Relaxed structures: P42/mnm MgF2(100) on R3c LiTaO3(11-20)

3 cells of MgF2(100) on 1 of LiTaO3(11-20), with [011] along [1-10-1]; the film is strained by +0.0% and −2.5% in the plane and +1.3% along its normal. The learned potential PET-MAD placed the film on the substrate, for up to three pairs of terminations. DFT then relaxed up to 6 Å on each side of the interface, with the rest of the substrate held and the rest of the film rigid, and the same atoms of each slab alone.

The interface (48 F, 16 Li, 24 Mg, 48 O and 16 Ta atoms), relaxed in r2SCAN+rVV10:
152
Lattice="5.4536 0 0 0.6605 7.4462 0 0 0 53.76" pbc="T T F"
O 1.728 5.272 7.273
O 1.399 1.202 7.765
O 5.033 3.453 7.988
Ta 5.878 5.208 8.444
O 5.327 7.134 8.581
Li 2.701 0.148 8.683
Ta 5.378 1.623 8.652
Li 3.122 3.708 8.723
O 3.399 1.908 9.574
O 1.566 4.666 9.817
O 4.299 4.86 10.13
O 0.656 1.926 10.342
O 2.744 7.153 10.579
Ta 2.565 1.626 11.236
Li 5.759 3.82 11.199
Ta 2.895 5.355 11.242
Li 0.15 0.046 11.419
O 2.548 3.41 11.889
O 4.054 0.999 12.237
O 1.032 5.703 12.18
O 1.311 1.03 12.803
O 3.772 5.703 12.893
O 5.239 3.431 13.159
Li 2.76 0.021 13.812
Ta 5.257 1.629 13.812
Li 3.09 3.744 13.812
Ta 5.587 5.352 13.812
O 5.569 7.154 14.466
O 3.444 1.983 14.721
O 1.66 4.754 14.807
O 4.387 4.754 15.374
O 0.717 1.983 15.46
O 2.842 7.154 15.715
Li 0.033 0.021 16.369
Ta 2.53 1.629 16.369
Li 0.363 3.744 16.369
Ta 2.86 5.352 16.369
O 2.512 3.431 17.022
O 1.047 5.706 17.277
O 4.056 1.031 17.363
O 1.33 1.031 17.931
O 3.774 5.706 18.017
O 5.239 3.431 18.272
Li 2.76 0.021 18.925
Ta 5.257 1.629 18.925
Li 3.09 3.744 18.925
Ta 5.587 5.352 18.925
O 5.569 7.154 19.578
O 3.444 1.983 19.834
O 1.66 4.754 19.919
O 4.387 4.754 20.487
O 0.717 1.983 20.573
O 2.842 7.154 20.828
Li 0.033 0.021 21.482
Ta 2.53 1.629 21.482
Li 0.363 3.744 21.482
Ta 2.86 5.352 21.482
O 2.512 3.431 22.135
O 1.048 5.717 22.411
O 4.063 1.039 22.456
O 1.337 1.017 23.045
O 3.749 5.675 23.139
O 5.269 3.44 23.401
Ta 5.275 1.632 24.02
Li 3.062 3.831 24.028
Li 3.383 7.389 24.037
Ta 5.592 5.375 24.059
O 5.497 7.176 24.678
O 3.428 2.069 24.864
O 1.606 4.793 25.088
O 4.351 4.782 25.644
O 0.656 1.943 25.702
O 2.758 7.168 25.959
Ta 2.591 1.636 26.466
Li 0.326 3.685 26.544
Li 5.462 0.167 26.734
Ta 2.887 5.351 26.689
O 2.377 3.436 27.29
O 3.946 1.022 27.51
F 1.006 5.851 27.54
F 1.44 1.082 28.236
O 3.692 5.904 28.243
F 5.343 3.534 28.317
Mg 3.118 0.275 29.192
Mg 1.477 2.845 29.193
Mg 5.337 5.266 29.171
F 3.072 2.078 30.041
F 1.526 4.592 30.045
F 5.404 7.034 30.03
F 0.367 2.074 30.625
F 2.638 7.054 30.636
F 4.245 4.562 30.659
Mg 0.374 0.322 31.516
Mg 4.217 2.797 31.503
Mg 2.637 5.291 31.517
F 4.224 1.043 32.4
F 2.626 3.531 32.407
F 1.039 6.016 32.414
F 5.359 3.529 32.95
F 1.507 1.054 32.95
F 3.766 6.02 32.952
Mg 3.091 0.318 33.854
Mg 1.494 2.8 33.854
Mg 5.349 5.282 33.854
F 3.065 2.054 34.769
F 1.468 4.536 34.769
F 5.324 7.018 34.769
F 0.337 2.053 35.26
F 4.193 4.535 35.26
F 2.595 7.017 35.26
Mg 0.364 0.318 36.176
Mg 4.22 2.8 36.176
Mg 2.623 5.282 36.176
F 4.248 1.065 37.094
F 2.65 3.547 37.094
F 1.053 6.029 37.094
F 1.519 1.064 37.585
F 5.375 3.546 37.585
F 3.777 6.028 37.585
Mg 3.091 0.318 38.5
Mg 1.494 2.8 38.5
Mg 5.349 5.282 38.5
F 3.065 2.054 39.415
F 1.468 4.536 39.415
F 5.324 7.018 39.415
F 0.337 2.053 39.906
F 4.193 4.535 39.906
F 2.595 7.017 39.906
Mg 0.364 0.318 40.822
Mg 4.22 2.8 40.822
Mg 2.623 5.282 40.822
F 4.232 1.052 41.725
F 2.634 3.534 41.725
F 1.037 6.016 41.725
F 1.499 1.048 42.267
F 5.355 3.53 42.267
F 3.758 6.012 42.267
Mg 3.096 0.32 43.158
Mg 1.498 2.802 43.158
Mg 5.354 5.284 43.158
F 3.115 2.087 44.032
F 1.517 4.569 44.032
F 5.373 7.051 44.032
F 0.438 2.12 44.674
F 4.294 4.602 44.674
F 2.696 7.084 44.674
Mg 0.325 0.291 45.511
Mg 4.181 2.773 45.511
Mg 2.583 5.255 45.511
F 4.459 1.197 46.51
F 2.861 3.679 46.51
F 1.264 6.161 46.51

The strained slab of P42/mnm MgF2(100) alone (48 F and 24 Mg atoms), relaxed in r2SCAN+rVV10:
72
Lattice="5.4536 0 0 0.6605 7.4462 0 0 0 32" pbc="T T F"
F 1.716 1.189 6.849
F 5.571 3.671 6.85
F 3.975 6.154 6.849
Mg 3.052 0.294 7.824
Mg 1.454 2.776 7.824
Mg 5.31 5.258 7.824
F 3.167 2.123 8.66
F 1.569 4.605 8.66
F 5.425 7.087 8.66
F 0.392 2.092 9.307
F 4.248 4.574 9.307
F 2.65 7.056 9.307
Mg 0.371 0.324 10.171
Mg 4.228 2.806 10.171
Mg 2.63 5.288 10.171
F 4.226 1.05 11.067
F 2.629 3.532 11.066
F 1.031 6.014 11.067
F 1.504 1.053 11.616
F 5.359 3.535 11.616
F 3.762 6.017 11.616
Mg 3.091 0.32 12.516
Mg 1.494 2.802 12.516
Mg 5.349 5.284 12.516
F 3.066 2.056 13.431
F 1.468 4.538 13.431
F 5.324 7.02 13.431
F 0.337 2.055 13.921
F 4.193 4.537 13.921
F 2.595 7.019 13.921
Mg 0.365 0.32 14.838
Mg 4.221 2.802 14.838
Mg 2.623 5.284 14.838
F 4.248 1.067 15.755
F 2.651 3.549 15.755
F 1.053 6.031 15.755
F 1.519 1.066 16.247
F 5.375 3.548 16.247
F 3.777 6.03 16.247
Mg 3.091 0.32 17.162
Mg 1.494 2.802 17.162
Mg 5.349 5.284 17.162
F 3.066 2.056 18.076
F 1.468 4.538 18.076
F 5.324 7.02 18.076
F 0.337 2.055 18.567
F 4.193 4.537 18.567
F 2.595 7.019 18.567
Mg 0.365 0.32 19.484
Mg 4.221 2.802 19.484
Mg 2.623 5.284 19.484
F 4.232 1.054 20.387
F 2.635 3.536 20.387
F 1.037 6.018 20.387
F 1.499 1.05 20.929
F 5.355 3.532 20.929
F 3.758 6.014 20.929
Mg 3.096 0.322 21.82
Mg 1.498 2.804 21.82
Mg 5.354 5.286 21.82
F 3.115 2.089 22.694
F 1.518 4.571 22.694
F 5.373 7.053 22.694
F 0.438 2.122 23.336
F 4.294 4.604 23.336
F 2.696 7.086 23.336
Mg 0.325 0.293 24.173
Mg 4.181 2.775 24.173
Mg 2.583 5.257 24.173
F 4.459 1.199 25.171
F 2.861 3.681 25.171
F 1.264 6.163 25.171

The interface (48 F, 16 Li, 24 Mg, 48 O and 16 Ta atoms), relaxed in r2SCAN+rVV10:
152
Lattice="5.4536 0 0 0.6605 7.4462 0 0 0 51.84" pbc="T T F"
O 1.459 1.001 6.568
O 3.684 5.318 6.675
O 5.577 3.393 6.801
Li 2.628 3.689 7.274
Li 3.29 7.171 7.258
Ta 5.497 1.573 7.482
Ta 5.247 5.171 7.586
O 5.441 7.133 7.628
O 3.503 2.045 8.336
O 1.659 4.832 8.511
O 0.751 1.888 9.169
O 4.472 4.71 9.217
O 2.903 7.151 9.379
Ta 2.657 1.63 9.96
Ta 2.766 5.359 10.04
Li 0.433 3.647 10.125
Li 0.175 0.107 10.193
O 2.503 3.407 10.676
O 4.098 1.019 11.018
O 1.067 5.752 10.981
O 1.323 1.058 11.6
O 3.78 5.685 11.696
O 5.239 3.431 11.96
Li 2.76 0.021 12.613
Ta 5.257 1.629 12.613
Li 3.09 3.744 12.613
Ta 5.587 5.352 12.613
O 5.569 7.154 13.267
O 3.444 1.983 13.522
O 1.66 4.754 13.607
O 4.387 4.754 14.175
O 0.717 1.983 14.261
O 2.842 7.154 14.516
Li 0.033 0.021 15.169
Ta 2.53 1.629 15.169
Li 0.363 3.744 15.169
Ta 2.86 5.352 15.169
O 2.512 3.431 15.823
O 1.047 5.706 16.078
O 4.056 1.031 16.164
O 1.33 1.031 16.732
O 3.774 5.706 16.817
O 5.239 3.431 17.072
Li 2.76 0.021 17.726
Ta 5.257 1.629 17.726
Li 3.09 3.744 17.726
Ta 5.587 5.352 17.726
O 5.569 7.154 18.379
O 3.444 1.983 18.634
O 1.66 4.754 18.72
O 4.387 4.754 19.288
O 0.717 1.983 19.373
O 2.842 7.154 19.629
Li 0.033 0.021 20.282
Ta 2.53 1.629 20.282
Li 0.363 3.744 20.282
Ta 2.86 5.352 20.282
O 2.512 3.431 20.936
O 1.058 5.695 21.195
O 4.04 1.053 21.302
O 1.341 1.044 21.853
O 3.789 5.715 21.93
O 5.231 3.424 22.192
Li 2.813 0.089 22.799
Li 3.12 3.64 22.761
Ta 5.529 5.344 22.833
Ta 5.316 1.636 22.902
O 5.605 7.149 23.47
O 1.739 4.697 23.711
O 3.477 2.005 23.774
O 0.735 1.971 24.535
O 4.495 4.796 24.452
O 2.933 7.168 24.669
Ta 2.724 5.365 25.188
Ta 2.618 1.629 25.41
Li 5.915 7.338 25.434
Li 5.791 3.945 25.683
O 2.611 3.431 26.113
O 1.21 5.76 26.232
O 4.006 0.962 26.383
F 1.307 0.859 26.997
F 3.641 5.713 27.064
F 5.188 3.304 27.226
Mg 5.095 1.52 27.956
Mg 3.529 3.938 27.975
Mg 1.916 6.451 27.974
F 1.939 4.691 28.84
F 5.792 7.196 28.823
F 3.483 2.215 28.87
F 0.784 2.191 29.429
F 4.633 4.711 29.43
F 3.061 7.19 29.38
Mg 2.378 1.485 30.317
Mg 0.782 3.965 30.284
Mg 4.652 6.46 30.291
F 3.974 0.753 31.201
F 2.366 3.239 31.21
F 0.789 5.723 31.188
F 1.243 0.748 31.735
F 5.098 3.235 31.729
F 3.506 5.725 31.73
Mg 5.115 1.49 32.639
Mg 3.518 3.972 32.639
Mg 1.92 6.454 32.639
F 3.544 2.236 33.554
F 1.946 4.718 33.554
F 5.802 7.2 33.554
F 0.818 2.237 34.045
F 4.674 4.72 34.045
F 3.077 7.202 34.045
Mg 2.389 1.49 34.962
Mg 0.791 3.972 34.962
Mg 4.647 6.454 34.962
F 3.959 0.743 35.879
F 2.361 3.225 35.879
F 0.763 5.707 35.879
F 1.234 0.744 36.37
F 5.09 3.226 36.37
F 3.493 5.708 36.37
Mg 5.115 1.49 37.285
Mg 3.518 3.972 37.285
Mg 1.92 6.454 37.285
F 3.544 2.236 38.2
F 1.946 4.718 38.2
F 5.802 7.2 38.2
F 0.818 2.237 38.691
F 4.674 4.72 38.691
F 3.077 7.202 38.691
Mg 2.389 1.49 39.607
Mg 0.791 3.972 39.607
Mg 4.647 6.454 39.607
F 3.975 0.756 40.511
F 2.377 3.238 40.511
F 0.779 5.72 40.511
F 1.254 0.76 41.052
F 5.11 3.242 41.052
F 3.512 5.724 41.052
Mg 5.111 1.488 41.943
Mg 3.513 3.97 41.943
Mg 1.915 6.452 41.943
F 3.494 2.203 42.817
F 1.896 4.685 42.817
F 5.752 7.167 42.817
F 0.718 2.17 43.459
F 4.574 4.652 43.459
F 2.976 7.134 43.459
Mg 2.428 1.517 44.297
Mg 0.831 3.999 44.297
Mg 4.687 6.481 44.297
F 3.748 0.611 45.294
F 2.15 3.093 45.294
F 0.552 5.575 45.294
